Relaxed structures from a DFT study of the Si-terminated fluorite NiSi2(111) / 8 F atoms per nm² / Si-terminated fluorite NiSi2(111) junction

They can include metastable forms and reference structures, such as a clean host or a free molecule. Learned potentials proposed many of the starting structures, and made any amorphous part.

One of the parted halves (F3Ni20Si42), relaxed in r2SCAN with the first 30 atoms held:
65
Lattice="6.5966 0 0 -3.2983 9.5214 0 0 0 40" pbc="T T F"
Si 2.199 0 6.5
Si 5.497 1.904 6.5
Si 2.199 3.809 6.5
Si -1.099 5.713 6.5
Si 2.199 7.617 6.5
Ni 0 0 7.277
Ni 3.298 1.904 7.277
Ni 0 3.809 7.277
Ni 3.298 5.713 7.277
Ni 0 7.617 7.277
Si 4.398 0 8.055
Si 1.099 1.904 8.055
Si 4.398 3.809 8.055
Si 1.099 5.713 8.055
Si -2.199 7.617 8.055
Si 0 0 9.61
Si 3.298 1.904 9.61
Si 0 3.809 9.61
Si 3.298 5.713 9.61
Si 0 7.617 9.61
Ni 4.398 0 10.387
Ni 1.099 1.904 10.387
Ni 4.398 3.809 10.387
Ni 1.099 5.713 10.387
Ni -2.199 7.617 10.387
Si 2.199 0 11.165
Si 5.497 1.904 11.165
Si 2.199 3.809 11.165
Si -1.099 5.713 11.165
Si 2.199 7.617 11.165
Si 4.414 0.006 12.737
Si 1.111 1.906 12.727
Si 4.398 3.814 12.729
Si 1.094 5.72 12.728
Si -2.194 7.611 12.729
Ni 5.516 1.919 13.471
Ni 2.195 3.823 13.483
Ni -1.107 5.706 13.492
Ni 2.207 7.617 13.472
Ni -1.087 9.509 13.459
Si 3.312 1.904 14.241
Si 0.012 0.008 14.265
Si 0 3.82 14.325
Si 3.303 5.727 14.312
Si 0.011 7.611 14.281
Si 2.206 3.834 15.846
Si 2.255 0.002 15.873
Si 5.545 1.945 15.893
Si -1.108 5.733 15.904
Si 2.233 7.676 15.884
Ni 0.044 0.044 16.502
Ni 3.333 1.916 16.468
Ni 0.044 7.621 16.523
Ni -0.002 3.867 16.637
Ni 3.294 5.779 16.591
Si 4.437 0.031 17.354
Si 1.179 1.854 17.385
Si 4.336 3.791 17.43
Si 1.125 5.808 17.436
Si -2.145 7.703 17.367
Si 1.071 3.739 18.776
F 4.417 0.056 18.953
Si 3.039 5.119 19.013
F -2.053 7.813 18.961
F 0.132 3.724 20.064

One of the parted halves (F2Ni21Si40), relaxed in r2SCAN with the first 30 atoms held:
63
Lattice="6.5966 0 0 -3.2983 9.5214 0 0 0 40" pbc="T T F"
Si 4.313 0.01 27.51
Si 1.015 1.915 27.51
Si 4.313 3.819 27.51
Si 1.015 5.723 27.51
Si -2.284 7.627 27.51
Ni 6.512 0.01 28.288
Ni 3.214 1.915 28.288
Ni -0.085 3.819 28.288
Ni 3.214 5.723 28.288
Ni -0.085 7.627 28.288
Si 2.114 0.01 29.065
Si 5.412 1.915 29.065
Si 2.114 3.819 29.065
Si -1.184 5.723 29.065
Si 2.114 7.627 29.065
Si 6.512 0.01 30.62
Si 3.214 1.915 30.62
Si -0.085 3.819 30.62
Si 3.214 5.723 30.62
Si -0.085 7.627 30.62
Ni 2.114 0.01 31.397
Ni 5.412 1.915 31.397
Ni 2.114 3.819 31.397
Ni -1.184 5.723 31.397
Ni 2.114 7.627 31.397
Si 4.313 0.01 32.175
Si 1.015 1.915 32.175
Si 4.313 3.819 32.175
Si 1.015 5.723 32.175
Si -2.284 7.627 32.175
F 6.477 0.077 19.698
F -0.121 7.564 19.697
Ni 4.318 3.82 20.821
Si 6.531 0.005 21.296
Si 3.209 1.865 21.284
Si -0.062 3.819 21.341
Si 3.208 5.775 21.284
Si -0.067 7.633 21.295
Ni 2.133 0.019 22.115
Ni 5.421 1.925 22.141
Ni 2.123 3.821 22.071
Ni -1.176 5.717 22.141
Ni 2.133 7.623 22.115
Si 4.331 0.012 22.751
Si 1.033 1.918 22.77
Si 1.033 5.726 22.77
Si -2.265 7.632 22.751
Si 4.311 3.822 22.993
Si 2.122 0.01 24.369
Si 5.414 1.915 24.397
Si 2.113 3.819 24.368
Si -1.183 5.723 24.397
Si 2.122 7.628 24.369
Ni 4.323 0.013 25.181
Ni 1.016 1.921 25.177
Ni 4.306 3.819 25.247
Ni 1.016 5.718 25.177
Ni -2.274 7.626 25.18
Si 6.522 0.008 25.939
Si -0.075 7.631 25.939
Si 3.209 1.902 25.955
Si -0.079 3.82 25.96
Si 3.209 5.738 25.955

One of the parted halves (F4Ni20Si40), relaxed in r2SCAN with the first 30 atoms held:
64
Lattice="6.5966 0 0 -3.2983 9.5214 0 0 0 40" pbc="T T F"
Si 4.313 0.01 27.51
Si 1.015 1.915 27.51
Si 4.313 3.819 27.51
Si 1.015 5.723 27.51
Si -2.284 7.627 27.51
Ni 6.512 0.01 28.288
Ni 3.214 1.915 28.288
Ni -0.085 3.819 28.288
Ni 3.214 5.723 28.288
Ni -0.085 7.627 28.288
Si 2.114 0.01 29.065
Si 5.412 1.915 29.065
Si 2.114 3.819 29.065
Si -1.184 5.723 29.065
Si 2.114 7.627 29.065
Si 6.512 0.01 30.62
Si 3.214 1.915 30.62
Si -0.085 3.819 30.62
Si 3.214 5.723 30.62
Si -0.085 7.627 30.62
Ni 2.114 0.01 31.397
Ni 5.412 1.915 31.397
Ni 2.114 3.819 31.397
Ni -1.184 5.723 31.397
Ni 2.114 7.627 31.397
Si 4.313 0.01 32.175
Si 1.015 1.915 32.175
Si 4.313 3.819 32.175
Si 1.015 5.723 32.175
Si -2.284 7.627 32.175
F 3.214 1.938 19.692
F -0.079 3.851 19.7
F 3.222 5.699 19.701
F -0.083 7.615 19.692
Si 6.518 0.013 21.338
Si 3.212 1.924 21.285
Si -0.071 3.828 21.293
Si 3.228 5.719 21.294
Si -0.086 7.626 21.285
Ni 2.117 0.014 22.148
Ni 5.423 1.912 22.152
Ni 2.118 3.817 22.198
Ni -1.18 5.733 22.198
Ni 2.125 7.637 22.152
Si 4.322 3.82 22.715
Si 1.024 5.73 22.713
Si 4.316 0.015 22.764
Si 1.021 1.917 22.775
Si -2.277 7.633 22.777
Si 2.123 0.011 24.387
Si 5.417 1.914 24.391
Si 2.115 3.812 24.418
Si -1.183 5.732 24.418
Si 2.119 7.63 24.392
Ni 4.315 0.012 25.207
Ni 1.016 1.905 25.218
Ni 4.317 3.818 25.211
Ni 1.019 5.727 25.211
Ni -2.282 7.64 25.218
Si 6.509 0.012 25.945
Si 3.216 1.914 25.933
Si -0.08 3.819 25.926
Si 3.218 5.726 25.926
Si -0.082 7.631 25.933

One of the parted halves (F2Ni20Si42), relaxed in r2SCAN with the first 30 atoms held:
64
Lattice="6.5966 0 0 -3.2983 9.5214 0 0 0 40" pbc="T T F"
Si 2.199 0 6.5
Si 5.497 1.904 6.5
Si 2.199 3.809 6.5
Si -1.099 5.713 6.5
Si 2.199 7.617 6.5
Ni 0 0 7.277
Ni 3.298 1.904 7.277
Ni 0 3.809 7.277
Ni 3.298 5.713 7.277
Ni 0 7.617 7.277
Si 4.398 0 8.055
Si 1.099 1.904 8.055
Si 4.398 3.809 8.055
Si 1.099 5.713 8.055
Si -2.199 7.617 8.055
Si 0 0 9.61
Si 3.298 1.904 9.61
Si 0 3.809 9.61
Si 3.298 5.713 9.61
Si 0 7.617 9.61
Ni 4.398 0 10.387
Ni 1.099 1.904 10.387
Ni 4.398 3.809 10.387
Ni 1.099 5.713 10.387
Ni -2.199 7.617 10.387
Si 2.199 0 11.165
Si 5.497 1.904 11.165
Si 2.199 3.809 11.165
Si -1.099 5.713 11.165
Si 2.199 7.617 11.165
Si 4.407 0.014 12.73
Si 1.104 1.9 12.719
Si 4.402 3.811 12.73
Si 1.098 5.724 12.724
Si -2.199 7.621 12.721
Ni 5.516 1.916 13.493
Ni 2.191 3.811 13.473
Ni -1.098 5.717 13.484
Ni 2.199 7.637 13.491
Ni -1.096 9.51 13.469
Si 0.016 0.018 14.311
Si 3.309 1.901 14.252
Si -0.001 3.824 14.32
Si 3.298 5.724 14.255
Si 0 7.62 14.306
Si 2.201 3.81 15.821
Si 2.237 0.007 15.863
Si 5.548 1.938 15.92
Si -1.116 5.729 15.867
Si 2.215 7.677 15.878
Ni 3.332 1.915 16.484
Ni 3.274 5.748 16.506
Ni 0.04 0.029 16.585
Ni 0.005 3.869 16.63
Ni 0.01 7.629 16.579
Si -2.19 7.642 17.336
Si 4.412 0.037 17.374
Si 1.193 1.903 17.407
Si 4.335 3.803 17.412
Si 1.127 5.801 17.38
Si 1.117 3.825 18.784
F 4.429 0.048 18.976
Si 3.122 5.248 18.951
F 0.188 3.868 20.08

One of the parted halves (F3Ni21Si40), relaxed in r2SCAN with the first 30 atoms held:
64
Lattice="6.5966 0 0 -3.2983 9.5214 0 0 0 40" pbc="T T F"
Si 4.313 0.01 27.51
Si 1.015 1.915 27.51
Si 4.313 3.819 27.51
Si 1.015 5.723 27.51
Si -2.284 7.627 27.51
Ni 6.512 0.01 28.288
Ni 3.214 1.915 28.288
Ni -0.085 3.819 28.288
Ni 3.214 5.723 28.288
Ni -0.085 7.627 28.288
Si 2.114 0.01 29.065
Si 5.412 1.915 29.065
Si 2.114 3.819 29.065
Si -1.184 5.723 29.065
Si 2.114 7.627 29.065
Si 6.512 0.01 30.62
Si 3.214 1.915 30.62
Si -0.085 3.819 30.62
Si 3.214 5.723 30.62
Si -0.085 7.627 30.62
Ni 2.114 0.01 31.397
Ni 5.412 1.915 31.397
Ni 2.114 3.819 31.397
Ni -1.184 5.723 31.397
Ni 2.114 7.627 31.397
Si 4.313 0.01 32.175
Si 1.015 1.915 32.175
Si 4.313 3.819 32.175
Si 1.015 5.723 32.175
Si -2.284 7.627 32.175
F 0.494 3.827 19.58
F 6.494 0.04 19.665
F -0.101 7.584 19.666
Ni 4.268 3.816 20.871
Si -0.031 3.819 21.1
Si 6.526 0.012 21.262
Si 3.194 1.866 21.264
Si 3.191 5.766 21.266
Si -0.071 7.619 21.263
Ni 2.13 0.013 22.106
Ni 5.423 1.932 22.097
Ni -1.177 5.701 22.099
Ni 2.128 7.62 22.108
Ni 2.114 3.816 22.153
Si 4.333 0.016 22.731
Si 1.018 1.919 22.744
Si 1.016 5.716 22.745
Si -2.265 7.621 22.731
Si 4.307 3.817 23.02
Si 2.123 0.007 24.355
Si 5.423 1.921 24.359
Si 2.112 3.815 24.397
Si -1.175 5.712 24.361
Si 2.123 7.627 24.357
Ni 4.328 0.018 25.178
Ni 1.015 1.91 25.187
Ni 1.015 5.724 25.185
Ni -2.269 7.617 25.178
Ni 4.311 3.817 25.269
Si 6.523 0 25.931
Si 3.209 1.899 25.949
Si 3.209 5.737 25.949
Si -0.074 7.636 25.931
Si -0.076 3.818 25.954

One of the parted halves (F2Ni20Si41), relaxed in r2SCAN with the first 30 atoms held:
63
Lattice="6.5966 0 0 -3.2983 9.5214 0 0 0 40" pbc="T T F"
Si 2.199 0 6.5
Si 5.497 1.904 6.5
Si 2.199 3.809 6.5
Si -1.099 5.713 6.5
Si 2.199 7.617 6.5
Ni 0 0 7.277
Ni 3.298 1.904 7.277
Ni 0 3.809 7.277
Ni 3.298 5.713 7.277
Ni 0 7.617 7.277
Si 4.398 0 8.055
Si 1.099 1.904 8.055
Si 4.398 3.809 8.055
Si 1.099 5.713 8.055
Si -2.199 7.617 8.055
Si 0 0 9.61
Si 3.298 1.904 9.61
Si 0 3.809 9.61
Si 3.298 5.713 9.61
Si 0 7.617 9.61
Ni 4.398 0 10.387
Ni 1.099 1.904 10.387
Ni 4.398 3.809 10.387
Ni 1.099 5.713 10.387
Ni -2.199 7.617 10.387
Si 2.199 0 11.165
Si 5.497 1.904 11.165
Si 2.199 3.809 11.165
Si -1.099 5.713 11.165
Si 2.199 7.617 11.165
Si 1.108 1.897 12.739
Si 4.404 3.81 12.72
Si 1.108 5.723 12.739
Si -2.198 7.63 12.748
Si 1.1 9.511 12.747
Ni 2.225 3.81 13.445
Ni 2.206 0.008 13.494
Ni 5.49 1.893 13.456
Ni -1.106 5.727 13.456
Ni 2.205 7.612 13.493
Si 0.015 3.81 14.179
Si 0.002 0 14.304
Si 3.307 1.912 14.318
Si 3.306 5.707 14.317
Si 0.002 7.619 14.304
Si 2.208 3.811 15.849
Si 5.49 1.909 15.871
Si -1.108 5.713 15.873
Si 2.231 7.623 15.979
Si -1.067 9.52 15.98
Ni 0.005 3.81 16.358
Ni 0.022 0.037 16.547
Ni 0.022 7.584 16.547
Ni 3.306 1.93 16.588
Ni 3.305 5.691 16.587
Si 4.423 0.011 17.398
Si 1.067 1.977 17.449
Si 1.068 5.64 17.448
Si -2.175 7.608 17.398
Si 4.488 3.809 17.453
Si 0.007 3.808 18.775
F -2.198 7.629 18.997
F 1.098 9.51 18.996

One of the parted halves (F3Ni21Si41), relaxed in r2SCAN with the first 30 atoms held:
65
Lattice="6.5966 0 0 -3.2983 9.5214 0 0 0 40" pbc="T T F"
Si 4.313 0.01 27.51
Si 1.015 1.915 27.51
Si 4.313 3.819 27.51
Si 1.015 5.723 27.51
Si -2.284 7.627 27.51
Ni 6.512 0.01 28.288
Ni 3.214 1.915 28.288
Ni -0.085 3.819 28.288
Ni 3.214 5.723 28.288
Ni -0.085 7.627 28.288
Si 2.114 0.01 29.065
Si 5.412 1.915 29.065
Si 2.114 3.819 29.065
Si -1.184 5.723 29.065
Si 2.114 7.627 29.065
Si 6.512 0.01 30.62
Si 3.214 1.915 30.62
Si -0.085 3.819 30.62
Si 3.214 5.723 30.62
Si -0.085 7.627 30.62
Ni 2.114 0.01 31.397
Ni 5.412 1.915 31.397
Ni 2.114 3.819 31.397
Ni -1.184 5.723 31.397
Ni 2.114 7.627 31.397
Si 4.313 0.01 32.175
Si 1.015 1.915 32.175
Si 4.313 3.819 32.175
Si 1.015 5.723 32.175
Si -2.284 7.627 32.175
F 1.799 2.581 18.767
F 1.733 5.092 18.797
F 6.498 0.073 19.726
Si 1.888 3.827 19.756
Ni 4.133 3.809 20.742
Si -0.097 3.799 21.168
Si 6.512 0.01 21.323
Si 3.251 1.803 21.345
Si 3.253 5.822 21.322
Si -0.078 7.626 21.335
Ni 2.116 0.007 22.112
Ni 5.4 1.941 22.132
Ni 2.097 3.813 22.109
Ni -1.186 5.686 22.098
Ni 2.122 7.617 22.101
Si 1 1.918 22.769
Si 0.998 5.713 22.782
Si -2.26 7.624 22.79
Si 1.031 9.512 22.793
Si 4.291 3.82 22.983
Si 2.128 0.014 24.385
Si 5.411 1.924 24.402
Si 2.112 3.82 24.4
Si -1.176 5.716 24.388
Si 2.133 7.623 24.375
Ni 4.329 0.008 25.175
Ni 1.014 1.921 25.165
Ni 4.303 3.822 25.243
Ni 1.019 5.72 25.167
Ni -2.268 7.624 25.174
Si 6.525 0.006 25.946
Si -0.074 7.631 25.948
Si 3.21 1.901 25.956
Si -0.08 3.819 25.961
Si 3.21 5.738 25.961

One of the parted halves (FNi21Si42), relaxed in r2SCAN with the first 30 atoms held:
64
Lattice="6.5966 0 0 -3.2983 9.5214 0 0 0 40" pbc="T T F"
Si 2.199 0 6.5
Si 5.497 1.904 6.5
Si 2.199 3.809 6.5
Si -1.099 5.713 6.5
Si 2.199 7.617 6.5
Ni 0 0 7.277
Ni 3.298 1.904 7.277
Ni 0 3.809 7.277
Ni 3.298 5.713 7.277
Ni 0 7.617 7.277
Si 4.398 0 8.055
Si 1.099 1.904 8.055
Si 4.398 3.809 8.055
Si 1.099 5.713 8.055
Si -2.199 7.617 8.055
Si 0 0 9.61
Si 3.298 1.904 9.61
Si 0 3.809 9.61
Si 3.298 5.713 9.61
Si 0 7.617 9.61
Ni 4.398 0 10.387
Ni 1.099 1.904 10.387
Ni 4.398 3.809 10.387
Ni 1.099 5.713 10.387
Ni -2.199 7.617 10.387
Si 2.199 0 11.165
Si 5.497 1.904 11.165
Si 2.199 3.809 11.165
Si -1.099 5.713 11.165
Si 2.199 7.617 11.165
Si 4.399 0.001 12.741
Si 1.101 1.884 12.739
Si 4.395 3.792 12.721
Si 1.104 5.718 12.719
Si -2.203 7.645 12.729
Ni -1.104 5.728 13.406
Ni 2.206 0.003 13.524
Ni 5.495 1.892 13.502
Ni 2.199 3.794 13.46
Ni 2.199 7.62 13.496
Si 0 3.818 14.253
Si 3.296 5.699 14.265
Si 0.006 7.617 14.328
Si 3.298 1.909 14.357
Si -3.298 9.52 14.351
Si -1.11 5.737 15.663
Si 2.188 3.809 15.846
Si 5.502 1.912 15.928
Si 2.229 7.622 15.917
Si 2.235 0 15.972
Ni -0.01 3.859 16.477
Ni 3.31 5.687 16.504
Ni 0.029 0.013 16.626
Ni 3.3 1.951 16.644
Ni 0.036 7.599 16.593
Si 4.414 0.001 17.408
Si 1.071 1.979 17.436
Si -2.249 7.637 17.52
Si 1.203 5.698 17.637
Ni -1.082 5.691 17.849
Si 4.327 3.688 17.861
Si 0.019 3.711 18.889
Si 3.305 5.684 18.96
F 1.084 9.517 19.01

One of the parted halves (F4Ni20Si40), relaxed in r2SCAN with the first 30 atoms held:
64
Lattice="6.5966 0 0 -3.2983 9.5214 0 0 0 40" pbc="T T F"
Si 4.313 0.01 27.51
Si 1.015 1.915 27.51
Si 4.313 3.819 27.51
Si 1.015 5.723 27.51
Si -2.284 7.627 27.51
Ni 6.512 0.01 28.288
Ni 3.214 1.915 28.288
Ni -0.085 3.819 28.288
Ni 3.214 5.723 28.288
Ni -0.085 7.627 28.288
Si 2.114 0.01 29.065
Si 5.412 1.915 29.065
Si 2.114 3.819 29.065
Si -1.184 5.723 29.065
Si 2.114 7.627 29.065
Si 6.512 0.01 30.62
Si 3.214 1.915 30.62
Si -0.085 3.819 30.62
Si 3.214 5.723 30.62
Si -0.085 7.627 30.62
Ni 2.114 0.01 31.397
Ni 5.412 1.915 31.397
Ni 2.114 3.819 31.397
Ni -1.184 5.723 31.397
Ni 2.114 7.627 31.397
Si 4.313 0.01 32.175
Si 1.015 1.915 32.175
Si 4.313 3.819 32.175
Si 1.015 5.723 32.175
Si -2.284 7.627 32.175
F 3.217 1.897 19.692
F 3.215 5.746 19.691
F -0.08 7.658 19.701
F 3.219 9.505 19.702
Si 6.526 0.004 21.295
Si 3.213 1.911 21.285
Si -0.079 3.82 21.338
Si 3.212 5.73 21.285
Si -0.071 7.635 21.294
Ni 2.118 3.821 22.148
Ni 2.118 0.018 22.198
Ni 5.423 1.922 22.153
Ni -1.174 5.719 22.152
Ni 2.118 7.623 22.199
Si 4.322 0.015 22.714
Si -2.274 7.626 22.716
Si 1.021 1.919 22.777
Si 4.316 3.821 22.765
Si 1.021 5.723 22.776
Si 2.115 0.019 24.418
Si 5.418 1.916 24.392
Si 2.124 3.819 24.388
Si -1.179 5.722 24.391
Si 2.115 7.619 24.418
Ni 4.317 0.014 25.211
Ni 1.016 1.926 25.219
Ni 4.315 3.819 25.208
Ni 1.016 5.712 25.218
Ni -2.28 7.625 25.211
Si 6.517 0.013 25.926
Si 3.216 1.918 25.934
Si -0.088 3.819 25.946
Si 3.216 5.722 25.933
Si -0.08 7.626 25.926

One of the parted halves (FNi20Si41), relaxed in r2SCAN with the first 30 atoms held:
62
Lattice="6.5966 0 0 -3.2983 9.5214 0 0 0 40" pbc="T T F"
Si 2.199 0 6.5
Si 5.497 1.904 6.5
Si 2.199 3.809 6.5
Si -1.099 5.713 6.5
Si 2.199 7.617 6.5
Ni 0 0 7.277
Ni 3.298 1.904 7.277
Ni 0 3.809 7.277
Ni 3.298 5.713 7.277
Ni 0 7.617 7.277
Si 4.398 0 8.055
Si 1.099 1.904 8.055
Si 4.398 3.809 8.055
Si 1.099 5.713 8.055
Si -2.199 7.617 8.055
Si 0 0 9.61
Si 3.298 1.904 9.61
Si 0 3.809 9.61
Si 3.298 5.713 9.61
Si 0 7.617 9.61
Ni 4.398 0 10.387
Ni 1.099 1.904 10.387
Ni 4.398 3.809 10.387
Ni 1.099 5.713 10.387
Ni -2.199 7.617 10.387
Si 2.199 0 11.165
Si 5.497 1.904 11.165
Si 2.199 3.809 11.165
Si -1.099 5.713 11.165
Si 2.199 7.617 11.165
Si 1.106 1.895 12.735
Si 4.404 3.809 12.723
Si 1.105 5.722 12.736
Si -2.201 7.632 12.736
Si 1.094 9.509 12.732
Ni 2.203 0.004 13.503
Ni 5.487 1.882 13.463
Ni 2.223 3.809 13.452
Ni -1.11 5.733 13.465
Ni 2.202 7.617 13.493
Si 0.009 3.807 14.171
Si 3.301 1.911 14.332
Si 3.301 5.713 14.326
Si 0.002 7.62 14.324
Si -3.295 9.518 14.326
Si 2.221 0.005 15.943
Si 5.485 1.905 15.858
Si 2.211 3.812 15.859
Si -1.106 5.728 15.884
Si 2.226 7.627 15.931
Ni 0.002 3.817 16.345
Ni 0.018 0.032 16.587
Ni 3.303 1.927 16.621
Ni 3.302 5.701 16.596
Ni 0.022 7.603 16.587
Si 4.417 0.008 17.355
Si 1.059 2.002 17.446
Si 1.065 5.627 17.449
Si -2.186 7.611 17.407
Si 4.497 3.826 17.454
Si 0.002 3.816 18.778
F -2.175 7.623 19.008

One of the parted halves (F4Ni21Si41), relaxed in r2SCAN with the first 30 atoms held:
66
Lattice="6.5966 0 0 -3.2983 9.5214 0 0 0 40" pbc="T T F"
Si 4.313 0.01 27.51
Si 1.015 1.915 27.51
Si 4.313 3.819 27.51
Si 1.015 5.723 27.51
Si -2.284 7.627 27.51
Ni 6.512 0.01 28.288
Ni 3.214 1.915 28.288
Ni -0.085 3.819 28.288
Ni 3.214 5.723 28.288
Ni -0.085 7.627 28.288
Si 2.114 0.01 29.065
Si 5.412 1.915 29.065
Si 2.114 3.819 29.065
Si -1.184 5.723 29.065
Si 2.114 7.627 29.065
Si 6.512 0.01 30.62
Si 3.214 1.915 30.62
Si -0.085 3.819 30.62
Si 3.214 5.723 30.62
Si -0.085 7.627 30.62
Ni 2.114 0.01 31.397
Ni 5.412 1.915 31.397
Ni 2.114 3.819 31.397
Ni -1.184 5.723 31.397
Ni 2.114 7.627 31.397
Si 4.313 0.01 32.175
Si 1.015 1.915 32.175
Si 4.313 3.819 32.175
Si 1.015 5.723 32.175
Si -2.284 7.627 32.175
F 2.047 3.66 18.546
F 3.93 6.967 19.347
F 6.449 0.179 19.691
F 0.014 7.633 19.68
Si 1.979 4.384 19.971
Si 3.413 6.187 20.65
Ni 4.178 3.926 20.844
Si -0.05 3.957 21.161
Si 6.528 0.053 21.278
Si 3.216 1.877 21.283
Si -0.057 7.646 21.273
Ni 2.133 0.03 22.107
Ni 5.419 2.005 22.096
Ni -1.218 5.761 22.086
Ni 2.147 7.623 22.092
Ni 2.087 3.7 22.219
Si 4.348 0.029 22.716
Si -2.274 7.652 22.726
Si 0.985 1.88 22.806
Si 1.016 5.723 22.75
Si 4.273 3.862 23.014
Si 2.129 7.628 24.348
Si 2.122 0.02 24.362
Si 5.415 1.945 24.366
Si 2.114 3.82 24.444
Si -1.18 5.734 24.356
Ni 4.332 0.024 25.16
Ni 1.006 1.91 25.206
Ni 1.007 5.732 25.183
Ni -2.27 7.633 25.181
Ni 4.319 3.829 25.271
Si 6.516 0.001 25.936
Si 3.212 1.905 25.949
Si 3.212 5.751 25.941
Si -0.074 7.643 25.925
Si -0.079 3.826 25.963
